Relaxed surfaces of BaRuO3 (P63/mmc)

Miller indices refer to the conventional cell with roughly a = 5.8 Å, c = 4.9 Å. A slab's termination, or an adsorbate's site, needn't be the most stable one. Unless it was free, the lattice is the bulk crystal's, which may come from another functional.

A (10-12) slab (20 Ba, 60 O and 20 Ru atoms), relaxed in r2SCAN with the first 40 atoms held:
100
Lattice="5.7459 0 0 0 22.3381 0 0 0 27.7937" pbc="T T F"
Ru 0 2.332 11.685
Ru 0 13.501 11.685
O 0 4.303 12.028
Ba 2.873 4.354 12.002
O 0 15.472 12.028
Ba 2.873 15.523 12.002
O 1.587 9.123 12.417
O 4.159 9.123 12.417
O 1.587 20.292 12.417
O 4.159 20.292 12.417
O 1.386 2.163 13.118
O 4.36 2.163 13.118
O 1.386 13.332 13.118
O 4.36 13.332 13.118
O 2.873 7.137 13.429
O 2.873 18.306 13.429
Ba 0 6.983 13.507
Ba 0 18.152 13.507
Ru 0 3.421 13.824
Ru 0 14.59 13.824
Ru 2.873 9.067 13.944
Ru 2.873 20.236 13.944
O 2.873 11.038 14.287
Ba 0 11.09 14.26
O 2.873 22.207 14.287
Ba 0 22.259 14.26
O 1.286 4.689 14.676
O 4.46 4.689 14.676
O 1.286 15.858 14.676
O 4.46 15.858 14.676
O 1.487 8.898 15.376
O 4.259 8.898 15.376
O 1.487 20.068 15.376
O 4.259 20.068 15.376
O 0 2.703 15.687
O 0 13.873 15.687
Ba 2.873 2.549 15.766
Ba 2.873 13.718 15.766
Ru 2.873 10.156 16.083
Ru 2.873 21.325 16.083
O 0.121 11.045 8.222
O 5.632 22.214 8.222
O 2.372 5.743 8.284
O 3.375 16.913 8.283
O 4.716 7.26 8.439
O 1.03 18.429 8.439
Ru 5.712 1.268 9.245
Ru 0.038 12.437 9.245
Ba 0.099 4.939 9.342
Ru 3.117 6.93 9.295
Ba 5.647 16.109 9.341
Ru 2.629 18.099 9.295
O 2.815 8.775 9.726
O 2.931 19.944 9.726
Ba 0.029 9.007 10.012
Ba 5.718 20.176 10.012
O 1.276 2.481 10.112
O 4.47 2.528 10.108
O 4.471 13.647 10.108
O 1.277 13.699 10.112
O 4.129 6.402 10.823
O 1.457 6.64 10.767
O 1.618 17.57 10.823
O 4.29 17.809 10.767
O 5.74 0.376 11.09
O 0.009 11.545 11.09
Ba 2.865 0.45 11.542
Ru 2.846 7.844 11.543
Ba 2.882 11.621 11.541
Ru 2.9 19.012 11.543
Ru 5.737 4.613 16.242
Ba 2.849 6.513 16.199
Ru 5.741 15.782 16.242
Ba 2.864 17.681 16.197
O 0.002 6.623 16.734
O 0.014 17.792 16.733
O 1.549 11.396 16.948
O 1.55 0.229 16.954
O 4.139 0.243 17.012
O 4.136 11.416 17.02
O 4.404 4.374 17.737
O 4.413 15.547 17.74
O 1.264 4.413 17.785
Ba 5.681 9.165 17.793
O 1.272 15.58 17.781
Ba 5.683 20.333 17.791
O 2.775 9.368 17.904
O 2.779 20.535 17.905
Ba 5.706 1.929 18.317
Ba 5.706 13.098 18.319
Ru 5.673 5.657 18.481
Ru 5.686 16.828 18.48
Ru 2.655 0.004 18.688
Ru 2.651 11.179 18.685
O 1.115 10.933 19.534
O 1.12 22.107 19.54
O 5.602 6.997 19.557
O 5.616 18.168 19.556
O 3.813 0.85 19.659
O 3.798 12.039 19.657

A (20-21) slab (12 Ba, 36 O and 12 Ru atoms), relaxed in r2SCAN with the first 29 atoms held:
60
Lattice="5.7459 0 0 2.873 11.2946 0 0 0 29.4697" pbc="T T F"
O 2.873 5.118 12.134
Ba 5.746 5.041 12.289
Ru 2.873 9.125 12.446
O 4.159 10.65 12.367
O 7.332 10.65 12.367
O 4.259 7.695 12.635
O 7.233 7.695 12.635
Ba 2.873 2.035 12.662
O 5.746 2.009 12.714
Ru 5.746 0.227 13.622
O 2.873 9.669 14.367
Ba 5.746 9.592 14.523
O 1.286 3.907 14.601
O 4.46 3.907 14.601
Ru 5.746 2.382 14.679
O 1.386 0.952 14.869
O 4.36 0.952 14.869
Ba 2.873 6.586 14.895
O 5.746 6.561 14.947
Ru 5.746 4.778 15.855
O 5.746 2.925 16.601
Ba 2.873 2.849 16.756
O 4.46 8.458 16.834
O 7.032 8.458 16.834
Ru 5.746 6.933 16.913
O 4.36 5.503 17.103
O 7.132 5.503 17.103
Ba 2.873 11.137 17.129
O 5.746 11.112 17.181
O 4.784 1.961 8.196
O 2.857 4.022 8.251
Ba 5.739 4.305 8.453
Ru 3.164 2.285 9.166
O 2.919 0.51 9.698
O 4.186 6.01 10.122
O 1.592 6.064 10.122
Ba 5.859 0.711 10.188
Ru 2.857 4.529 10.201
O 1.506 3.059 10.353
O 2.937 8.818 10.472
O 4.22 3.077 10.564
Ba 5.789 8.965 10.67
Ru 2.888 6.963 11.332
Ru 5.745 9.341 18.119
O 5.745 7.459 18.816
Ba 2.873 7.427 18.917
Ru 2.872 0.232 19.15
O 1.56 1.789 19.082
O 4.183 1.797 19.087
Ba 5.742 4.185 19.23
O 4.31 10.121 19.285
O 7.18 10.126 19.285
O 2.867 4.58 19.527
Ru 2.869 2.653 20.364
Ba 5.745 0.533 20.928
O 2.869 0.783 21.031
Ru 2.872 4.858 21.472
O 1.542 3.462 21.584
O 4.193 3.465 21.599
O 2.873 6.59 21.581
